Relaxed structures: I41/a BaAu2O4(100) on P63mc GaN(10-10)

1 cell of BaAu2O4(100) on 4 of GaN(10-10), with [010] along [1-210]; the film is strained by +0.8% and −0.9% in the plane and +0.1% along its normal. The learned potential PET-MAD placed the film on the substrate, for up to three pairs of terminations. DFT then relaxed up to 6 Å on each side of the interface, with the rest of the substrate held and the rest of the film rigid, and the same atoms of each slab alone.

The interface (24 Au, 12 Ba, 56 Ga, 56 N and 48 O atoms), relaxed in r2SCAN+rVV10:
196
Lattice="6.3647 0 0 0 10.3655 0 0 0 51.2" pbc="T T F"
N 0.001 3.224 6.671
N 3.183 3.224 6.671
N 0.001 8.407 6.671
N 3.183 8.407 6.671
Ga 3.181 5.015 6.935
Ga 6.364 5.015 6.935
Ga 3.181 10.198 6.935
Ga 6.364 10.198 6.935
N 1.591 0.658 7.549
N 4.773 0.658 7.549
Ga 1.593 2.605 7.475
Ga 4.775 2.605 7.475
N 1.591 5.841 7.549
N 4.773 5.841 7.549
Ga 1.593 7.788 7.475
Ga 4.775 7.788 7.475
N 1.592 3.223 9.396
N 4.774 3.223 9.396
Ga 1.59 5.163 9.45
Ga 4.773 5.163 9.45
N 1.592 8.406 9.396
N 4.774 8.406 9.396
Ga 1.59 10.346 9.45
Ga 4.773 10.346 9.45
N 3.181 0.646 10.313
N 6.363 0.646 10.313
Ga 0.001 2.606 10.303
Ga 3.184 2.606 10.303
N 3.181 5.829 10.313
N 6.363 5.829 10.313
Ga 0.001 7.788 10.303
Ga 3.184 7.788 10.303
Ga 0 0 12.152
Ga 3.182 0 12.152
N 0 3.23 12.152
N 3.182 3.23 12.152
Ga 0 5.183 12.152
Ga 3.182 5.183 12.152
N 0 8.413 12.152
N 3.182 8.413 12.152
N 1.591 0.639 13.071
N 4.774 0.639 13.071
Ga 1.591 2.591 13.071
Ga 4.774 2.591 13.071
N 1.591 5.822 13.071
N 4.774 5.822 13.071
Ga 1.591 7.774 13.071
Ga 4.774 7.774 13.071
Ga 1.591 0 14.908
Ga 4.774 0 14.908
N 1.591 3.23 14.908
N 4.774 3.23 14.908
Ga 1.591 5.183 14.908
Ga 4.774 5.183 14.908
N 1.591 8.413 14.908
N 4.774 8.413 14.908
N 0 0.639 15.827
N 3.182 0.639 15.827
Ga 0 2.591 15.827
Ga 3.182 2.591 15.827
N 0 5.822 15.827
N 3.182 5.822 15.827
Ga 0 7.774 15.827
Ga 3.182 7.774 15.827
Ga 0 0 17.664
Ga 3.182 0 17.664
N 0 3.23 17.664
N 3.182 3.23 17.664
Ga 0 5.183 17.664
Ga 3.182 5.183 17.664
N 0 8.413 17.664
N 3.182 8.413 17.664
N 1.591 0.639 18.583
N 4.774 0.639 18.583
Ga 1.591 2.591 18.583
Ga 4.774 2.591 18.583
N 1.591 5.822 18.583
N 4.774 5.822 18.583
Ga 1.591 7.774 18.583
Ga 4.774 7.774 18.583
Ga 1.609 0.003 20.408
Ga 4.798 0.007 20.407
N 1.603 3.25 20.414
N 4.754 3.243 20.422
Ga 1.586 5.197 20.45
N 1.592 8.414 20.395
N 4.769 8.414 20.397
Ga 4.772 5.19 20.465
N 0.029 0.651 21.31
N 3.206 0.675 21.269
Ga 0.007 2.601 21.277
Ga 3.177 7.751 21.289
Ga 6.362 7.771 21.292
Ga 3.166 2.616 21.363
N 0.004 5.828 21.407
N 3.169 5.797 21.429
Ga 3.265 0.007 23.085
N 0.003 3.293 23.077
N 3.171 8.424 23.071
N 6.348 8.421 23.092
Ga 0.05 10.351 23.169
N 3.139 3.247 23.323
Ga 0.045 5.21 23.32
Ga 3.112 5.199 23.351
Ga 4.84 2.494 23.832
N 1.69 0.585 23.977
N 4.833 0.662 24.003
Ga 1.577 7.818 23.98
Ga 4.751 7.835 23.973
Ga 1.444 2.486 24.119
N 4.766 5.871 24.145
N 1.567 5.896 24.329
O 4.771 5.421 25.552
O 4.548 8.46 25.666
O 0.724 2.618 25.76
O 1.386 8.294 25.76
Au 2.751 10.187 25.76
Au 1.584 6.513 26.589
Ba 6.119 0.208 26.772
Au 4.824 6.939 26.911
Ba 2.983 2.927 26.955
O 1.602 4.855 27.765
O 4.745 8.426 28.199
O 3.91 0.654 28.377
O 0.848 2.269 28.393
Au 6.241 4.021 28.393
O 1.989 7.435 28.397
O 5.182 5.712 28.458
Au 2.954 9.236 28.451
O 4.55 3.205 29.135
O 1.236 10.069 29.05
Au 1.448 1.431 30.078
Au 4.65 1.434 30.079
Ba 3.064 5.356 30.055
Ba 6.306 7.879 30.119
O 1.603 3.191 31.016
O 4.786 10.023 31.012
O 0.831 5.79 31.566
O 4.011 7.424 31.566
Au 6.257 4.015 31.679
Au 3.074 9.2 31.677
O 2.135 0.606 31.788
O 5.317 2.243 31.79
O 4.546 4.834 32.346
O 1.36 8.379 32.338
Ba 6.256 0.126 33.287
Ba 3.073 2.721 33.286
Au 1.485 6.609 33.285
Au 4.66 6.606 33.286
O 1.603 4.84 34.229
O 4.785 8.374 34.232
O 4.014 0.607 34.782
O 0.829 2.241 34.782
Au 6.256 4.017 34.893
Au 3.075 9.198 34.896
O 5.317 5.789 35.004
O 2.135 7.426 35.006
O 4.543 3.196 35.554
O 1.364 10.017 35.562
Au 1.477 1.423 36.503
Au 4.668 1.427 36.501
Ba 3.074 5.308 36.503
Ba 6.255 7.904 36.503
O 1.603 3.191 37.449
O 4.786 10.023 37.445
O 0.831 5.79 37.999
O 4.011 7.424 37.998
Au 6.257 4.015 38.112
Au 3.074 9.2 38.11
O 2.135 0.606 38.221
O 5.317 2.243 38.223
O 4.546 4.834 38.779
O 1.36 8.379 38.771
Ba 6.239 0.104 39.727
Ba 3.058 2.728 39.699
Au 1.472 6.613 39.735
Au 4.657 6.612 39.727
O 1.55 4.846 40.683
O 4.816 8.357 40.683
O 3.946 0.608 41.12
O 0.705 2.276 41.145
Au 6.16 4.058 41.312
Au 3.095 9.169 41.316
O 5.237 5.828 41.472
O 2.128 7.403 41.473
O 4.444 3.261 41.976
O 1.402 9.966 41.985
Au 1.533 1.392 42.834
Au 4.629 1.411 42.846
Ba 2.931 5.207 42.965
Ba 6.246 8.025 43.036
O 4.8 9.972 43.534
O 1.716 3.02 43.925
O 0.639 5.734 44.203
Au 6.348 3.905 44.312
O 5.29 2.269 44.503

The strained slab of I41/a BaAu2O4(100) alone (24 Au, 12 Ba and 48 O atoms), relaxed in r2SCAN+rVV10:
84
Lattice="6.3647 0 0 0 10.3655 0 0 0 33.6" pbc="T T F"
O 4.154 7.537 7.183
Au 2.987 9.092 7.422
O 2.318 0.569 7.59
O 1.226 8.291 7.863
O 4.492 4.832 8.126
Ba 3.075 2.818 8.712
Ba 0.017 0.09 8.758
Au 4.721 6.609 8.828
Au 1.408 6.613 8.885
O 1.56 4.809 9.707
O 4.905 8.44 9.739
O 4.1 0.646 10.242
O 0.848 2.241 10.236
Au 6.242 4.003 10.389
Au 3.178 9.243 10.386
O 5.354 5.791 10.563
O 2.273 7.472 10.572
O 4.531 3.18 11.016
O 1.422 10.037 11
Au 1.503 1.431 11.965
Au 4.685 1.436 11.978
Ba 3.092 5.293 11.986
Ba 6.279 7.915 12.003
O 1.61 3.197 12.923
O 4.793 10.029 12.919
O 0.838 5.796 13.473
O 4.018 7.43 13.473
Au 6.264 4.021 13.586
Au 3.081 9.206 13.584
O 2.142 0.612 13.695
O 5.324 2.249 13.697
O 1.367 8.384 14.245
O 4.553 4.84 14.253
Ba 6.263 0.132 15.194
Ba 3.08 2.727 15.193
Au 1.492 6.615 15.192
Au 4.667 6.611 15.194
O 1.61 4.846 16.136
O 4.792 8.38 16.139
O 4.021 0.613 16.689
O 0.836 2.247 16.689
Au 6.263 4.023 16.8
Au 3.082 9.204 16.803
O 5.324 5.795 16.912
O 2.142 7.432 16.913
O 4.55 3.202 17.462
O 1.371 10.023 17.47
Au 1.484 1.429 18.41
Au 4.675 1.433 18.408
Ba 3.081 5.314 18.41
Ba 6.262 7.91 18.41
O 1.61 3.197 19.356
O 4.793 10.029 19.352
O 0.838 5.796 19.906
O 4.018 7.43 19.905
Au 6.264 4.021 20.019
Au 3.081 9.206 20.017
O 2.142 0.612 20.128
O 5.324 2.249 20.13
O 4.553 4.84 20.686
O 1.367 8.384 20.678
Ba 6.246 0.11 21.634
Ba 3.065 2.734 21.606
Au 1.479 6.619 21.642
Au 4.664 6.617 21.634
O 1.557 4.852 22.59
O 4.823 8.362 22.59
O 3.953 0.614 23.027
O 0.712 2.282 23.052
Au 6.167 4.064 23.219
Au 3.102 9.175 23.223
O 5.244 5.834 23.379
O 2.135 7.409 23.38
O 4.451 3.267 23.883
O 1.409 9.972 23.892
Au 1.54 1.398 24.741
Au 4.636 1.417 24.753
Ba 2.938 5.213 24.872
Ba 6.253 8.03 24.943
O 4.807 9.978 25.441
O 1.723 3.026 25.832
O 0.645 5.74 26.11
Au 6.355 3.911 26.219
O 5.297 2.275 26.41

The interface (24 Au, 12 Ba, 56 Ga, 56 N and 48 O atoms), relaxed in r2SCAN+rVV10:
196
Lattice="6.3647 0 0 0 10.3655 0 0 0 51.2" pbc="T T F"
N 0.001 3.224 6.591
N 3.183 3.224 6.591
N 0.001 8.407 6.591
N 3.183 8.407 6.591
Ga 3.181 5.015 6.855
Ga 6.364 5.015 6.855
Ga 3.181 10.198 6.855
Ga 6.364 10.198 6.855
Ga 1.593 2.605 7.395
Ga 4.775 2.605 7.395
Ga 1.593 7.788 7.395
Ga 4.775 7.788 7.395
N 1.591 0.658 7.469
N 4.773 0.658 7.469
N 1.591 5.841 7.469
N 4.773 5.841 7.469
N 1.592 3.223 9.316
N 4.774 3.223 9.316
N 1.592 8.406 9.316
N 4.774 8.406 9.316
Ga 1.59 5.163 9.37
Ga 4.773 5.163 9.37
Ga 1.59 10.346 9.37
Ga 4.773 10.346 9.37
N 3.181 0.646 10.233
N 6.363 0.646 10.233
Ga 0.001 2.606 10.223
Ga 3.184 2.606 10.223
N 3.181 5.829 10.233
N 6.363 5.829 10.233
Ga 0.001 7.788 10.223
Ga 3.184 7.788 10.223
Ga 0 0 12.072
Ga 3.182 0 12.072
N 0 3.23 12.072
N 3.182 3.23 12.072
Ga 0 5.183 12.072
Ga 3.182 5.183 12.072
N 0 8.413 12.072
N 3.182 8.413 12.072
N 1.591 0.639 12.991
N 4.774 0.639 12.991
Ga 1.591 2.591 12.991
Ga 4.774 2.591 12.991
N 1.591 5.822 12.991
N 4.774 5.822 12.991
Ga 1.591 7.774 12.991
Ga 4.774 7.774 12.991
Ga 1.591 0 14.828
Ga 4.774 0 14.828
N 1.591 3.23 14.828
N 4.774 3.23 14.828
Ga 1.591 5.183 14.828
Ga 4.774 5.183 14.828
N 1.591 8.413 14.828
N 4.774 8.413 14.828
N 0 0.639 15.747
N 3.182 0.639 15.747
Ga 0 2.591 15.747
Ga 3.182 2.591 15.747
N 0 5.822 15.747
N 3.182 5.822 15.747
Ga 0 7.774 15.747
Ga 3.182 7.774 15.747
Ga 0 0 17.584
Ga 3.182 0 17.584
N 0 3.23 17.584
N 3.182 3.23 17.584
Ga 0 5.183 17.584
Ga 3.182 5.183 17.584
N 0 8.413 17.584
N 3.182 8.413 17.584
N 1.591 0.639 18.503
N 4.774 0.639 18.503
Ga 1.591 2.591 18.503
Ga 4.774 2.591 18.503
N 1.591 5.822 18.503
N 4.774 5.822 18.503
Ga 1.591 7.774 18.503
Ga 4.774 7.774 18.503
Ga 1.583 0.031 20.338
Ga 4.793 0.008 20.311
N 1.588 3.227 20.345
N 4.78 3.236 20.337
N 4.767 8.413 20.344
Ga 1.577 5.172 20.359
Ga 4.783 5.176 20.357
N 1.585 8.426 20.351
N 6.346 0.635 21.237
N 3.214 0.667 21.157
Ga 3.172 7.736 21.187
Ga 6.358 7.735 21.215
Ga 3.19 2.623 21.271
Ga 6.362 2.595 21.286
N 3.179 5.815 21.271
N 6.362 5.806 21.297
Ga 3.196 0.096 22.971
N 3.194 3.22 23.124
N 6.364 3.209 23.12
N 6.337 8.407 23.087
N 3.199 8.46 23.121
Ga 0.062 10.364 23.096
Ga 0.001 5.129 23.236
Ga 3.169 5.15 23.162
Ga 4.761 7.59 23.736
N 1.639 0.63 23.795
Ga 1.54 7.594 23.813
N 4.801 0.652 23.95
Ga 1.587 2.482 24.037
Ga 4.791 2.626 24.074
N 1.597 5.782 24.061
N 4.753 5.797 24.076
O 4.711 0.038 25.288
Au 2.633 9.156 25.299
O 1.528 2.847 25.806
O 4.766 2.945 25.878
Ba 3.104 4.855 26.732
O 1.434 9.957 26.658
Au 4.959 1.257 26.922
Ba 6.363 7.878 27.165
Au 1.794 1.478 27.268
O 4.991 9.917 28.001
O 1.805 3.18 28.278
O 4.135 7.335 28.445
O 0.994 5.73 28.464
O 5.375 2.232 28.626
Au 0.008 3.985 28.575
Au 3.251 9.126 28.651
O 2.369 0.535 28.945
O 4.64 4.826 29.102
O 1.521 8.3 29.268
Ba 0.048 0.097 30.234
Au 1.642 6.529 30.202
Au 4.8 6.529 30.172
Ba 3.301 2.682 30.309
O 1.757 4.765 31.148
O 4.94 8.298 31.145
O 4.165 0.532 31.698
O 0.985 2.166 31.698
Au 0.047 3.94 31.811
Au 3.228 9.121 31.809
O 5.471 5.712 31.922
O 2.289 7.349 31.92
O 4.701 3.121 32.478
O 1.515 9.943 32.47
Au 1.639 1.346 33.417
Au 4.814 1.35 33.419
Ba 3.227 5.235 33.418
Ba 0.045 7.83 33.419
O 1.758 3.115 34.361
O 4.939 9.947 34.364
O 0.983 5.714 34.914
O 4.168 7.348 34.914
Au 0.046 3.939 35.026
Au 3.229 9.123 35.028
O 2.289 0.529 35.139
O 5.471 2.167 35.137
O 4.697 4.76 35.687
O 1.518 8.304 35.695
Ba 0.044 0.052 36.635
Ba 3.228 2.647 36.635
Au 1.631 6.533 36.635
Au 4.822 6.529 36.633
O 1.757 4.765 37.581
O 4.94 8.298 37.577
O 4.165 0.532 38.131
O 0.985 2.166 38.131
Au 0.047 3.94 38.244
Au 3.228 9.121 38.242
O 5.471 5.712 38.355
O 2.289 7.349 38.353
O 4.701 3.121 38.911
O 1.515 9.943 38.903
Ba 3.188 5.257 39.779
Ba 6.363 7.836 39.795
Au 1.631 1.339 39.891
Au 4.825 1.352 39.893
O 1.753 3.091 40.857
O 4.972 10.005 40.921
O 0.992 5.661 41.216
O 4.173 7.416 41.239
Au 0.014 3.924 41.411
Au 3.232 9.181 41.44
O 2.282 0.573 41.636
O 5.428 2.171 41.617
O 4.606 4.729 41.893
O 1.473 8.323 41.86
Au 1.53 6.633 42.925
Au 4.457 6.454 42.98
Ba 3.263 2.947 43.094
Ba 0.052 9.569 43.576
O 1.772 4.886 43.903
O 4.433 8.182 43.855
Au 6.292 4.837 44.528
O 1.649 7.774 44.467
O 4.421 5.278 44.623

The strained slab of I41/a BaAu2O4(100) alone (24 Au, 12 Ba and 48 O atoms), relaxed in r2SCAN+rVV10:
84
Lattice="6.3647 0 0 0 10.3655 0 0 0 33.6" pbc="T T F"
Au 3.369 10.146 7.244
O 5.271 0.06 7.262
O 1.674 2.785 7.407
O 1.532 10.208 7.835
O 5.086 3.05 7.936
Ba 3.248 4.688 8.55
Au 5.198 1.354 8.818
Ba 0.047 8.23 8.76
Au 1.763 1.567 8.871
O 5.064 10.02 9.942
O 1.818 3.203 10.011
O 1.054 5.815 10.179
O 4.246 7.448 10.191
Au 0.062 4.076 10.389
Au 3.281 9.197 10.389
O 2.288 0.558 10.556
O 5.442 2.332 10.556
O 4.692 4.91 10.908
O 1.545 8.361 10.94
Au 1.673 6.617 11.93
Au 4.843 6.63 11.931
Ba 0.106 0.165 12.065
Ba 3.293 2.729 12.076
O 1.777 4.859 12.913
O 4.96 8.392 12.91
O 4.185 0.625 13.463
O 1.006 2.259 13.463
Au 0.067 4.034 13.576
Au 3.248 9.215 13.574
O 5.491 5.806 13.687
O 2.309 7.443 13.685
O 4.721 3.215 14.243
O 1.535 10.036 14.235
Au 1.66 1.44 15.182
Au 4.834 1.444 15.184
Ba 3.247 5.328 15.183
Ba 0.065 7.924 15.184
O 1.778 3.209 16.126
O 4.959 10.041 16.129
O 1.003 5.808 16.679
O 4.188 7.442 16.68
Au 0.066 4.033 16.791
Au 3.249 9.217 16.793
O 2.309 0.623 16.904
O 5.491 2.26 16.902
O 4.717 4.854 17.452
O 1.538 8.398 17.46
Ba 0.065 0.146 18.4
Ba 3.248 2.741 18.4
Au 1.652 6.627 18.4
Au 4.842 6.623 18.398
O 1.777 4.859 19.346
O 4.96 8.392 19.342
O 4.185 0.625 19.896
O 1.006 2.259 19.896
Au 0.067 4.034 20.009
Au 3.248 9.215 20.007
O 5.491 5.806 20.12
O 2.309 7.443 20.118
O 4.721 3.215 20.676
O 1.535 10.036 20.668
Ba 3.208 5.351 21.544
Ba 0.018 7.93 21.56
Au 1.651 1.433 21.656
Au 4.845 1.446 21.658
O 1.773 3.185 22.622
O 4.992 10.099 22.686
O 1.012 5.755 22.981
O 4.193 7.51 23.004
Au 0.034 4.018 23.176
Au 3.252 9.275 23.205
O 2.302 0.667 23.401
O 5.448 2.265 23.382
O 1.493 8.417 23.625
O 4.626 4.823 23.658
Au 4.477 6.548 24.745
Au 1.55 6.727 24.69
Ba 3.283 3.041 24.859
Ba 0.072 9.663 25.341
O 4.453 8.276 25.62
O 1.792 4.98 25.668
O 1.669 7.868 26.232
Au 6.312 4.931 26.293
O 4.441 5.372 26.388

The interface (24 Au, 12 Ba, 56 Ga, 56 N and 48 O atoms), relaxed in r2SCAN+rVV10:
196
Lattice="6.3647 0 0 0 10.3655 0 0 0 51.84" pbc="T T F"
N 0.001 3.224 6.761
N 3.183 3.224 6.761
N 0.001 8.407 6.761
N 3.183 8.407 6.761
Ga 3.181 5.015 7.024
Ga 6.364 5.015 7.024
Ga 3.181 10.198 7.024
Ga 6.364 10.198 7.024
N 1.591 0.658 7.639
N 4.773 0.658 7.639
Ga 1.593 2.605 7.565
Ga 4.775 2.605 7.565
N 1.591 5.841 7.639
N 4.773 5.841 7.639
Ga 1.593 7.788 7.565
Ga 4.775 7.788 7.565
N 1.592 3.223 9.486
N 4.774 3.223 9.486
Ga 1.59 5.163 9.54
Ga 4.773 5.163 9.54
N 1.592 8.406 9.486
N 4.774 8.406 9.486
Ga 1.59 10.346 9.54
Ga 4.773 10.346 9.54
N 3.181 0.646 10.403
N 6.363 0.646 10.403
Ga 0.001 2.606 10.393
Ga 3.184 2.606 10.393
N 3.181 5.829 10.403
N 6.363 5.829 10.403
Ga 0.001 7.788 10.393
Ga 3.184 7.788 10.393
Ga 0 0 12.242
Ga 3.182 0 12.242
N 0 3.23 12.242
N 3.182 3.23 12.242
Ga 0 5.183 12.242
Ga 3.182 5.183 12.242
N 0 8.413 12.242
N 3.182 8.413 12.242
N 1.591 0.639 13.161
N 4.774 0.639 13.161
Ga 1.591 2.591 13.161
Ga 4.774 2.591 13.161
N 1.591 5.822 13.161
N 4.774 5.822 13.161
Ga 1.591 7.774 13.161
Ga 4.774 7.774 13.161
Ga 1.591 0 14.998
Ga 4.774 0 14.998
N 1.591 3.23 14.998
N 4.774 3.23 14.998
Ga 1.591 5.183 14.998
Ga 4.774 5.183 14.998
N 1.591 8.413 14.998
N 4.774 8.413 14.998
N 0 0.639 15.916
N 3.182 0.639 15.916
Ga 0 2.591 15.916
Ga 3.182 2.591 15.916
N 0 5.822 15.916
N 3.182 5.822 15.916
Ga 0 7.774 15.916
Ga 3.182 7.774 15.916
Ga 0 0 17.754
Ga 3.182 0 17.754
N 0 3.23 17.754
N 3.182 3.23 17.754
Ga 0 5.183 17.754
Ga 3.182 5.183 17.754
N 0 8.413 17.754
N 3.182 8.413 17.754
N 1.591 0.639 18.673
N 4.774 0.639 18.673
Ga 1.591 2.591 18.673
Ga 4.774 2.591 18.673
N 1.591 5.822 18.673
N 4.774 5.822 18.673
Ga 1.591 7.774 18.673
Ga 4.774 7.774 18.673
Ga 1.577 0.003 20.549
Ga 4.782 0.016 20.545
N 1.587 3.236 20.497
N 4.798 3.212 20.514
Ga 1.58 5.196 20.479
Ga 4.789 5.165 20.471
N 1.562 8.414 20.539
N 4.773 8.43 20.514
N 3.202 5.859 21.296
Ga 0.031 2.541 21.428
Ga 3.176 2.541 21.362
N 6.347 5.838 21.379
Ga 3.184 7.807 21.407
N 3.18 0.611 21.455
N 6.363 0.605 21.51
Ga 6.325 7.791 21.461
Ga 3.143 5.141 23.055
N 3.173 3.237 23.152
Ga 0.101 5.132 23.184
N 0.076 3.221 23.282
N 3.198 8.447 23.287
Ga 3.18 0.066 23.403
N 6.254 8.423 23.433
Ga 6.354 0.072 23.513
Ga 4.77 2.596 23.939
N 1.642 5.88 23.899
Ga 1.575 7.699 23.946
N 4.788 5.625 23.986
Ga 1.68 2.575 24.212
Ga 4.663 7.596 24.249
N 1.615 0.674 24.312
N 4.74 0.77 24.304
O 4.677 4.756 25.177
O 2.111 3.324 25.923
O 3.773 7.259 25.907
Au 2.901 5.275 26.03
O 1.147 5.884 26.759
Ba 2.957 1.075 27.195
Ba 6.163 3.836 27.419
Au 1.268 7.678 27.547
Au 4.783 7.878 27.519
O 1.575 9.512 28.304
O 4.792 5.781 28.449
O 0.839 1.733 28.784
O 3.89 3.214 28.835
Au 3.077 5.035 29.021
Au 6.261 10.35 28.981
O 2.333 6.873 29.189
O 5.443 8.568 29.252
O 4.501 0.75 29.552
O 1.301 4.268 29.621
Au 1.435 2.506 30.558
Au 4.606 2.476 30.559
Ba 6.247 6.363 30.6
Ba 3.054 9.002 30.606
O 1.557 0.722 31.512
O 4.74 4.255 31.508
O 3.965 6.854 32.061
O 0.785 8.488 32.062
Au 3.028 5.079 32.173
Au 6.211 10.263 32.175
O 5.271 1.67 32.286
O 2.089 3.307 32.284
O 1.315 5.9 32.834
O 4.501 9.444 32.842
Ba 3.027 1.192 33.782
Ba 6.21 3.788 33.782
Au 1.44 7.669 33.781
Au 4.614 7.673 33.782
O 4.739 5.905 34.728
O 1.558 9.438 34.724
O 0.783 1.672 35.278
O 3.968 3.306 35.278
Au 3.029 5.08 35.391
Au 6.211 10.262 35.389
O 2.089 6.853 35.502
O 5.271 8.489 35.5
O 4.497 0.717 36.05
O 1.318 4.261 36.058
Au 1.432 2.49 36.999
Au 4.622 2.486 36.997
Ba 6.209 6.375 36.998
Ba 3.028 8.97 36.999
O 1.557 0.722 37.944
O 4.74 4.255 37.941
O 3.965 6.854 38.494
O 0.785 8.488 38.494
Au 3.028 5.079 38.605
Au 6.211 10.263 38.608
O 5.271 1.67 38.718
O 2.089 3.307 38.717
O 1.315 5.9 39.267
O 4.501 9.444 39.275
Ba 3.003 1.242 40.13
Au 1.47 7.669 40.223
Au 4.615 7.671 40.223
Ba 6.181 3.867 40.322
O 1.644 9.442 41.123
O 4.707 5.941 41.244
O 0.793 1.688 41.635
Au 6.281 10.248 41.69
O 3.984 3.388 41.876
O 5.364 8.487 41.873
Au 2.996 5.135 41.956
O 2.04 6.892 41.986
O 4.54 0.693 42.109
O 1.312 4.347 42.723
Au 4.393 2.179 43.464
Au 1.29 2.464 43.485
Ba 3.036 9.308 43.63
Ba 6.214 6.628 43.65
O 1.28 0.844 44.578
O 1.079 8.435 44.8
Au 6.152 9.883 44.844
O 4.745 0.96 44.937
O 4.873 8.436 45.014

The strained slab of I41/a BaAu2O4(100) alone (24 Au, 12 Ba and 48 O atoms), relaxed in r2SCAN+rVV10:
84
Lattice="6.3647 0 0 0 10.3655 0 0 0 33.6" pbc="T T F"
O 4.308 3.225 7.257
O 4.441 6.081 7.283
O 1.739 3.216 7.418
Au 3.024 4.661 7.36
O 1.559 6.006 7.581
Ba 2.971 1.38 8.6
Ba 6.166 4.104 8.653
Au 4.785 7.341 8.723
Au 1.573 7.582 8.723
O 1.549 9.458 9.528
O 4.675 5.895 10.114
O 0.808 1.675 10.214
Au 6.217 10.278 10.241
O 3.88 3.306 10.308
O 5.21 8.552 10.304
Au 2.939 5.057 10.496
O 2.041 6.843 10.59
O 4.512 0.748 10.929
O 1.224 4.241 11.067
Ba 3.037 9.029 11.898
Au 1.391 2.467 11.969
Au 4.601 2.473 11.966
Ba 6.209 6.419 12.091
O 1.53 0.706 12.92
O 4.712 4.239 12.916
O 3.938 6.838 13.47
O 0.758 8.472 13.47
Au 3.001 5.063 13.581
Au 6.184 10.247 13.583
O 5.244 1.653 13.694
O 2.062 3.291 13.692
O 1.287 5.884 14.242
O 4.473 9.428 14.25
Ba 2.999 1.176 15.19
Ba 6.183 3.771 15.191
Au 1.412 7.653 15.189
Au 4.586 7.657 15.191
O 4.712 5.889 16.136
O 1.53 9.422 16.133
O 0.755 1.656 16.686
O 3.94 3.289 16.686
Au 3.002 5.064 16.8
Au 6.183 10.245 16.797
O 2.062 6.836 16.91
O 5.244 8.473 16.908
O 4.469 0.701 17.459
O 1.291 4.245 17.466
Au 1.404 2.474 18.407
Au 4.594 2.47 18.405
Ba 6.182 6.359 18.407
Ba 3 8.954 18.407
O 4.712 4.239 19.349
O 1.53 0.706 19.353
O 3.938 6.838 19.902
O 0.758 8.472 19.903
Au 3.001 5.063 20.014
Au 6.184 10.247 20.016
O 5.244 1.653 20.127
O 2.062 3.291 20.125
O 1.287 5.884 20.675
O 4.473 9.428 20.683
Ba 2.975 1.226 21.539
Au 1.442 7.652 21.631
Au 4.588 7.655 21.631
Ba 6.154 3.851 21.73
O 1.616 9.426 22.531
O 4.679 5.925 22.652
O 0.766 1.672 23.043
Au 6.254 10.232 23.098
O 3.956 3.372 23.284
O 5.336 8.471 23.282
Au 2.968 5.119 23.365
O 2.013 6.876 23.395
O 4.513 0.676 23.517
O 1.284 4.331 24.131
Au 4.365 2.163 24.873
Au 1.262 2.448 24.893
Ba 3.009 9.291 25.038
Ba 6.186 6.612 25.058
O 1.252 0.828 25.987
O 1.051 8.419 26.209
O 4.718 0.944 26.345
Au 6.125 9.867 26.252
O 4.846 8.42 26.423
